Relaxed structures: C2/m BaBiO3(10-1) on R-3 Ba2BiSbO6(10-14)

1 cell of BaBiO3(10-1) on 1 of Ba2BiSbO6(10-14), with [010] along [1-210]; the film is strained by −1.1% and −1.3% in the plane and +1.1% along its normal. The learned potential PET-MAD placed the film on the substrate, for up to three pairs of terminations. DFT then relaxed up to 6 Å on each side of the interface, with the rest of the substrate held and the rest of the film rigid, and the same atoms of each slab alone.

The interface (28 Ba, 22 Bi, 84 O and 6 Sb atoms), relaxed in r2SCAN+rVV10:
140
Lattice="6.0659 0 0 0 8.5422 0 0 0 56" pbc="T T F"
O 0.736 4.128 6.95
O 4.372 8.415 6.973
Bi 2.575 4.116 7.817
Ba 5.756 1.985 7.942
Ba 5.702 6.211 7.979
O 2.7 1.833 8.194
O 2.851 6.399 8.223
Sb 2.926 8.392 8.2
O 1.05 8.336 8.773
O 4.803 3.992 9.493
O 1.66 4.204 9.797
O 3.954 8.436 9.859
Ba 2.998 2.089 11.037
Sb 6.058 4.117 10.98
Ba 3.03 6.146 11.043
O 5.865 6.109 10.988
Bi 6.021 8.407 11.019
O 0.227 2.135 11.06
O 4.528 3.924 12.267
O 1.783 8.226 12.469
O 1.25 4.332 12.552
O 4.571 0.093 12.754
O 2.745 1.868 13.993
Ba 0 2.033 14.005
Bi 3.033 4.162 14.014
Ba 0 6.291 14.023
O 3.321 6.456 14.034
Sb 3.033 8.433 14.014
O 1.495 8.231 15.273
O 4.816 3.991 15.476
O 4.283 0.098 15.559
O 1.538 4.4 15.761
Ba 3.033 2.056 17.03
O 0.288 2.221 17.041
Sb 0 4.198 17.021
O 5.778 6.175 17
Ba 3.033 6.34 17.012
Bi 0 8.469 17.021
O 4.528 3.996 18.28
O 1.783 8.299 18.483
O 1.25 4.405 18.566
O 4.571 0.165 18.768
Ba 6.057 2.116 20.017
Bi 3.023 4.24 20.028
Ba 6.06 6.357 20.034
O 3.319 6.49 19.952
Sb 3.037 8.473 20.024
O 2.767 1.906 20.074
O 1.531 8.217 21.296
O 4.297 0.047 21.565
O 4.756 4.224 21.57
O 1.51 4.524 21.748
O 0.255 2.245 22.779
Bi 0.017 0 23.041
Ba 3.047 2.124 23.015
Ba 3.065 6.383 22.993
Sb 0.028 4.218 23.062
O 5.887 6.187 23.286
O 4.644 3.881 24.389
O 1.66 0.159 24.589
O 1.36 4.147 24.552
O 4.623 0.356 24.723
O 3.238 6.467 25.676
Ba 0.077 2.146 26.071
Bi 3.087 4.272 26.11
Ba 0.044 6.383 26.076
Bi 3.094 8.517 26.133
O 2.954 2.029 26.538
O 1.585 8.128 27.556
O 4.676 4.569 27.725
O 4.524 8.257 27.665
O 1.569 4.64 27.755
O 0.101 2.225 28.76
Bi 0.083 4.277 29.226
Ba 3.114 6.399 29.207
Bi 0.077 8.541 29.227
Ba 3.117 2.146 29.25
O 0.049 6.324 29.706
O 1.558 3.947 30.715
O 4.671 3.951 30.713
O 1.639 0.347 30.862
O 4.594 0.342 30.862
O 3.114 6.522 31.878
Ba 0.083 2.147 32.322
Bi 3.116 0.02 32.353
Bi 3.116 4.29 32.353
Ba 0.083 6.435 32.384
O 3.119 2.059 32.825
O 1.639 8.239 33.844
O 4.591 8.236 33.846
O 1.561 4.631 33.993
O 4.673 4.636 33.992
O 0.081 2.269 35.009
Bi 0.083 0.037 35.484
Ba 3.116 2.182 35.514
Bi 0.083 4.309 35.484
Ba 3.116 6.435 35.453
O 0.086 6.348 35.956
O 1.558 3.983 36.977
O 4.671 3.986 36.975
O 1.639 0.383 37.123
O 4.594 0.378 37.124
O 3.114 6.558 38.14
Bi 3.116 0.055 38.615
Ba 0.083 2.182 38.584
Bi 3.116 4.326 38.615
Ba 0.083 6.471 38.645
O 3.119 2.095 39.087
O 1.639 8.275 40.106
O 4.591 8.272 40.108
O 1.561 4.667 40.255
O 4.673 4.672 40.254
O 0.081 2.305 41.271
Bi 0.083 0.072 41.746
Bi 0.083 4.344 41.746
Ba 3.116 6.471 41.715
Ba 3.116 2.218 41.776
O 0.086 6.384 42.218
O 1.558 4.019 43.239
O 4.671 4.022 43.237
O 1.639 0.419 43.385
O 4.594 0.413 43.386
O 3.039 6.617 44.461
Bi 3.107 0.123 44.892
Ba 0.1 2.186 44.883
Bi 3.171 4.375 44.859
Ba 0.085 6.664 44.873
O 3.147 2.183 45.256
O 5.165 4.548 46.083
O 1.413 8.498 46.238
O 4.495 8.387 46.392
O 2.047 4.523 46.964
O 0.351 2.337 47.707
Ba 3.377 2.231 47.944
Bi 0.148 4.409 47.857
Ba 3.393 6.555 48.11
Bi 0.505 0.118 48.195
O 0.328 6.447 48.203
O 2.359 0.171 49.033
O 4.581 4.294 49.043

The strained slab of C2/m BaBiO3(10-1) alone (16 Ba, 16 Bi and 48 O atoms), relaxed in r2SCAN+rVV10:
80
Lattice="6.0659 0 0 0 8.5422 0 0 0 38.4" pbc="T T F"
O 4.662 0.079 7.21
O 0.834 4.211 7.228
Bi 2.696 4.254 8.048
O 2.885 6.462 8.145
Ba 5.861 6.363 8.178
Ba 5.881 2.15 8.329
Bi 3.045 8.513 8.401
O 2.848 2.045 8.594
O 1.142 8.415 9.251
O 4.753 4.51 9.873
O 1.775 4.409 10.002
O 4.123 8.374 10.165
O 0.049 2.182 11.007
Bi 0.015 0.002 11.398
Ba 3.091 2.197 11.368
Bi 0.089 4.249 11.364
Ba 3.104 6.251 11.369
O 0.153 6.3 11.793
O 1.559 3.957 12.868
O 4.672 3.96 12.865
O 1.64 0.357 13.014
O 4.595 0.351 13.015
O 3.115 6.532 14.031
Bi 3.117 0.029 14.505
Ba 0.084 2.156 14.474
Bi 3.117 4.3 14.506
Ba 0.084 6.445 14.536
O 3.12 2.069 14.978
O 1.639 8.249 15.996
O 4.592 8.245 15.999
O 1.562 4.64 16.146
O 4.673 4.646 16.145
O 0.082 2.279 17.161
Bi 0.084 0.046 17.637
Bi 0.084 4.318 17.637
Ba 3.117 6.445 17.605
Ba 3.117 2.191 17.667
O 0.087 6.358 18.109
O 1.559 3.992 19.13
O 4.672 3.996 19.127
O 1.64 0.392 19.276
O 4.595 0.387 19.277
O 3.115 6.568 20.292
Ba 0.084 2.191 20.736
Bi 3.117 0.065 20.767
Bi 3.117 4.335 20.767
Ba 0.084 6.48 20.798
O 3.12 2.104 21.24
O 1.639 8.285 22.258
O 4.592 8.281 22.261
O 1.562 4.676 22.408
O 4.673 4.681 22.407
O 0.082 2.314 23.423
Bi 0.084 0.082 23.898
Ba 3.117 2.227 23.929
Bi 0.084 4.354 23.898
Ba 3.117 6.48 23.867
O 0.087 6.393 24.371
O 1.559 4.028 25.392
O 4.672 4.031 25.389
O 1.64 0.428 25.538
O 4.595 0.423 25.539
O 3.039 6.626 26.613
Bi 3.107 0.132 27.045
Ba 0.1 2.195 27.036
Bi 3.172 4.385 27.011
Ba 0.085 6.673 27.025
O 3.148 2.192 27.408
O 5.165 4.558 28.235
O 1.414 8.508 28.39
O 4.495 8.396 28.545
O 2.048 4.532 29.116
O 0.352 2.346 29.859
Bi 0.149 4.419 30.01
Ba 3.378 2.24 30.097
Bi 0.505 0.127 30.348
Ba 3.394 6.564 30.262
O 0.328 6.456 30.356
O 2.36 0.18 31.185
O 4.582 4.304 31.195

The interface (28 Ba, 22 Bi, 84 O and 6 Sb atoms), relaxed in r2SCAN+rVV10:
140
Lattice="6.0659 0 0 0 8.5422 0 0 0 56" pbc="T T F"
O 5.396 4.119 6.911
O 1.695 8.339 6.955
Bi 3.547 4.129 7.753
Ba 0.396 2.036 7.994
Ba 0.324 6.267 7.996
O 3.193 1.845 8.185
O 3.432 6.407 8.177
Sb 3.156 8.389 8.169
O 5.016 8.485 8.786
O 4.513 4.008 9.671
O 1.39 4.275 9.679
O 2.099 8.314 9.806
Ba 3.041 2.074 11.024
O 0.227 2.156 11.044
Sb 6.047 4.146 11.022
Ba 3.047 6.1 11.026
O 5.822 6.135 11.063
Bi 0.089 8.407 11.053
O 4.528 3.924 12.307
O 1.783 8.226 12.509
O 1.25 4.332 12.592
O 4.571 0.093 12.794
O 2.745 1.868 14.034
Ba 0 2.033 14.045
Bi 3.033 4.162 14.054
Ba 0 6.291 14.063
O 3.321 6.456 14.074
Sb 3.033 8.433 14.054
O 1.495 8.231 15.314
O 4.816 3.991 15.516
O 4.283 0.098 15.599
O 1.538 4.4 15.801
O 5.778 6.175 17.041
Ba 3.033 2.056 17.07
O 0.288 2.221 17.081
Sb 0 4.198 17.061
Ba 3.033 6.34 17.052
Bi 0 8.469 17.061
O 4.528 3.996 18.321
O 1.783 8.299 18.523
O 1.25 4.405 18.606
O 4.571 0.165 18.808
O 3.322 6.491 19.996
O 2.766 1.907 20.111
Ba 6.058 2.115 20.058
Bi 3.025 4.24 20.068
Ba 6.061 6.356 20.075
Sb 3.037 8.474 20.064
O 1.533 8.219 21.338
O 4.299 0.054 21.604
O 4.76 4.21 21.606
O 1.512 4.526 21.79
O 0.267 2.245 22.828
Ba 3.061 6.386 23.035
Ba 3.046 2.123 23.054
Sb 0.028 4.218 23.102
Bi 0.013 8.541 23.081
O 5.874 6.187 23.315
O 4.641 3.877 24.424
O 1.643 0.134 24.645
O 1.355 4.163 24.598
O 4.606 0.369 24.744
O 3.261 6.466 25.72
Ba 0.073 2.145 26.109
Bi 3.089 4.271 26.148
Ba 0.051 6.382 26.116
Bi 3.096 8.515 26.173
O 2.94 2.027 26.572
O 1.608 8.113 27.613
O 4.545 8.274 27.688
O 1.577 4.649 27.795
O 4.682 4.551 27.763
O 0.126 2.222 28.8
Ba 3.13 6.397 29.246
Ba 3.123 2.144 29.287
Bi 0.092 4.274 29.265
Bi 0.088 8.539 29.266
O 0.04 6.321 29.743
O 1.57 3.948 30.752
O 4.683 3.944 30.754
O 1.647 0.339 30.901
O 4.602 0.345 30.9
O 3.127 6.52 31.917
Bi 3.125 0.017 32.392
Ba 0.092 2.144 32.361
Bi 3.125 4.287 32.392
Ba 0.092 6.433 32.422
O 3.122 2.057 32.864
O 1.65 8.233 33.885
O 4.603 8.237 33.883
O 1.569 4.634 34.031
O 4.68 4.628 34.032
O 0.094 2.266 35.048
Bi 0.092 0.034 35.523
Bi 0.092 4.306 35.523
Ba 3.125 6.433 35.492
Ba 3.125 2.179 35.553
O 0.089 6.346 35.995
O 1.57 3.983 37.014
O 4.683 3.98 37.016
O 1.647 0.375 37.163
O 4.602 0.38 37.162
O 3.127 6.556 38.179
Ba 0.092 2.179 38.622
Bi 3.125 0.053 38.654
Bi 3.125 4.323 38.654
Ba 0.092 6.468 38.684
O 3.122 2.092 39.126
O 1.65 8.269 40.147
O 4.603 8.273 40.144
O 1.569 4.669 40.293
O 4.68 4.664 40.294
O 0.094 2.302 41.31
Bi 0.092 0.07 41.785
Ba 3.125 2.215 41.815
Bi 0.092 4.342 41.785
Ba 3.125 6.468 41.753
O 0.089 6.381 42.257
O 1.57 4.019 43.275
O 4.683 4.016 43.278
O 1.647 0.41 43.425
O 4.602 0.416 43.424
O 3.203 6.614 44.499
Bi 3.135 0.12 44.931
Ba 0.076 2.183 44.922
Bi 3.07 4.373 44.898
Ba 0.091 6.661 44.912
O 3.094 2.18 45.295
O 1.077 4.546 46.122
O 4.828 8.496 46.277
O 1.747 8.384 46.431
O 4.194 4.52 47.003
O 5.89 2.334 47.745
Bi 0.027 4.407 47.896
Ba 2.864 2.228 47.983
Ba 2.848 6.552 48.148
Bi 5.737 0.115 48.234
O 5.914 6.444 48.242
O 3.882 0.168 49.072
O 1.66 4.292 49.081

The interface (28 Ba, 22 Bi, 84 O and 6 Sb atoms), relaxed in r2SCAN+rVV10:
140
Lattice="6.0659 0 0 0 8.5422 0 0 0 56" pbc="T T F"
O 0.736 4.128 6.776
O 4.372 8.415 6.799
Bi 2.575 4.116 7.643
Ba 5.756 1.985 7.768
Ba 5.702 6.211 7.805
O 2.7 1.833 8.02
O 2.851 6.399 8.049
Sb 2.926 8.392 8.026
O 1.05 8.336 8.599
O 4.803 3.992 9.319
O 1.66 4.204 9.623
O 3.954 8.436 9.685
Sb 6.058 4.117 10.806
O 5.865 6.109 10.814
Bi 6.021 8.407 10.845
O 0.227 2.135 10.886
Ba 2.998 2.089 10.863
Ba 3.03 6.146 10.869
O 4.528 3.924 12.092
O 1.783 8.226 12.295
O 1.25 4.332 12.378
O 4.571 0.093 12.58
O 2.745 1.868 13.819
Ba 0 2.033 13.83
Bi 3.033 4.162 13.84
Ba 0 6.291 13.849
Sb 3.033 8.433 13.84
O 3.321 6.456 13.86
O 1.495 8.231 15.099
O 4.816 3.991 15.302
O 4.283 0.098 15.385
O 1.538 4.4 15.587
Sb 0 4.198 16.847
O 5.778 6.175 16.826
Ba 3.033 6.34 16.837
Bi 0 8.469 16.847
Ba 3.033 2.056 16.856
O 0.288 2.221 16.867
O 4.528 3.996 18.106
O 1.783 8.299 18.309
O 1.25 4.405 18.392
O 4.571 0.165 18.594
O 2.763 1.948 19.803
Bi 3.042 4.252 19.827
O 3.231 6.525 19.845
Sb 3.04 8.511 19.848
Ba 0.015 2.067 19.852
Ba 6.055 6.41 19.892
O 1.392 8.405 21.117
O 4.308 0.118 21.333
O 4.921 4.052 21.26
O 1.697 4.418 21.777
Ba 3.181 2.141 22.613
O 5.861 6.255 22.601
Ba 3.21 6.394 22.776
O 0.497 2.318 22.891
Sb 0.036 4.288 22.88
Bi 0.344 0.001 23.027
O 2.244 0.044 23.914
O 4.603 3.806 24.069
O 1.101 5.027 24.601
O 4.116 6.291 25.234
Bi 6.025 2.105 26.065
Bi 5.943 6.074 26.074
O 0.163 8.118 26.056
Ba 3.034 4.138 26.184
Ba 2.92 8.25 26.314
O 5.745 4.128 26.831
O 4.36 1.744 27.248
O 1.573 6.24 27.643
O 1.278 1.86 27.741
O 4.692 6.472 27.956
O 3.073 4.121 28.924
Ba 0.021 8.342 29.125
Bi 2.997 1.971 29.224
Bi 3.054 6.171 29.248
Ba 0.013 4.131 29.347
O 2.906 8.228 29.546
O 1.571 5.907 30.736
O 4.523 5.903 30.738
O 1.493 2.298 30.886
O 4.604 2.303 30.885
O 0.013 8.479 31.901
Ba 3.048 4.103 32.345
Bi 0.015 1.976 32.376
Bi 0.015 6.246 32.376
Ba 3.048 8.391 32.407
O 0.018 4.015 32.849
O 1.49 1.65 33.869
O 4.604 1.653 33.867
O 1.571 6.592 34.016
O 4.526 6.587 34.016
O 3.046 4.225 35.032
Bi 3.048 1.993 35.507
Ba 0.015 4.138 35.538
Bi 3.048 6.265 35.507
Ba 0.015 8.391 35.476
O 3.051 8.304 35.98
O 1.571 5.942 36.998
O 4.523 5.939 37
O 1.493 2.334 37.147
O 4.604 2.339 37.147
O 0.013 8.514 38.163
Bi 0.015 2.011 38.638
Ba 3.048 4.138 38.607
Bi 0.015 6.282 38.638
Ba 3.048 8.427 38.668
O 0.018 4.051 39.11
O 1.49 1.685 40.131
O 4.604 1.689 40.129
O 1.571 6.628 40.277
O 4.526 6.622 40.278
O 3.046 4.261 41.294
Ba 0.015 8.427 41.738
Bi 3.048 2.029 41.769
Ba 0.015 4.174 41.799
Bi 3.048 6.3 41.769
O 3.051 8.34 42.241
O 1.571 5.978 43.26
O 4.523 5.974 43.262
O 1.493 2.369 43.409
O 4.604 2.375 43.408
O 6.019 0.017 44.501
Bi 0 2.071 44.876
Ba 3.029 4.142 44.871
Bi 5.987 6.308 44.954
Ba 3.021 8.535 44.953
O 0.042 4.12 45.293
O 4.05 6.388 46.176
O 1.492 1.748 46.334
O 4.531 1.882 46.314
O 1.084 6.463 47.207
O 2.868 4.099 47.512
O 3.134 8.525 47.867
Bi 2.989 2.07 48.047
Ba 6.054 3.98 48.001
Bi 2.99 6.329 47.995
Ba 5.991 0.252 48.133
O 1.324 2.117 49.16
O 4.619 2.221 49.186

The strained slab of C2/m BaBiO3(10-1) alone (16 Ba, 16 Bi and 48 O atoms), relaxed in r2SCAN+rVV10:
80
Lattice="6.0659 0 0 0 8.5422 0 0 0 38.4" pbc="T T F"
O 1.578 6.129 7.072
O 4.347 6.223 7.115
Bi 6.019 6.263 8.207
Ba 2.964 8.094 8.179
Bi 6.027 2.008 8.273
Ba 3.017 4.357 8.3
O 0.054 8.35 8.449
O 5.908 4.225 8.745
O 4.109 1.896 9.008
O 4.499 6.513 9.949
O 1.464 6.422 9.957
O 0.998 1.937 10.101
O 3.024 4.194 11.002
Bi 2.911 2.024 11.344
Ba 6.014 8.32 11.316
Ba 6.028 4.199 11.39
Bi 3 6.251 11.404
O 2.961 8.309 11.764
O 1.541 5.959 12.865
O 4.494 5.955 12.868
O 1.464 2.35 13.015
O 4.575 2.356 13.014
O 6.049 8.531 14.03
Bi 6.051 2.028 14.505
Ba 3.018 4.155 14.474
Bi 6.051 6.298 14.505
Ba 3.018 8.444 14.536
O 6.054 4.068 14.978
O 1.461 1.702 15.999
O 4.574 1.706 15.996
O 1.542 6.645 16.145
O 4.497 6.639 16.146
O 3.016 4.277 17.161
Bi 3.018 2.045 17.636
Bi 3.019 6.317 17.636
Ba 6.051 8.444 17.605
Ba 6.051 4.19 17.667
O 3.021 8.357 18.109
O 1.541 5.994 19.127
O 4.494 5.991 19.13
O 1.464 2.386 19.277
O 4.575 2.391 19.276
O 6.049 0.024 20.292
Ba 3.018 4.19 20.736
Bi 6.051 2.064 20.767
Bi 6.051 6.334 20.767
Ba 3.018 8.479 20.798
O 6.054 4.103 21.24
O 1.461 1.738 22.261
O 4.574 1.741 22.258
O 1.542 6.68 22.407
O 4.497 6.675 22.408
O 3.016 4.313 23.423
Bi 3.018 2.081 23.898
Ba 6.051 4.226 23.929
Bi 3.019 6.353 23.898
Ba 6.051 8.479 23.867
O 3.021 8.392 24.371
O 1.541 6.03 25.389
O 4.494 6.027 25.392
O 1.464 2.421 25.538
O 4.575 2.427 25.538
O 5.989 0.069 26.631
Bi 6.037 2.123 27.005
Ba 3 4.194 27.001
Ba 2.992 0.045 27.082
Bi 5.958 6.36 27.084
O 0.013 4.173 27.423
O 4.02 6.44 28.305
O 4.501 1.934 28.443
O 1.462 1.801 28.463
O 1.055 6.515 29.336
O 2.838 4.151 29.641
O 3.105 0.035 29.996
Ba 6.025 4.033 30.13
Bi 2.961 6.381 30.124
Bi 2.959 2.123 30.176
Ba 5.961 0.305 30.262
O 1.294 2.169 31.29
O 4.589 2.273 31.315
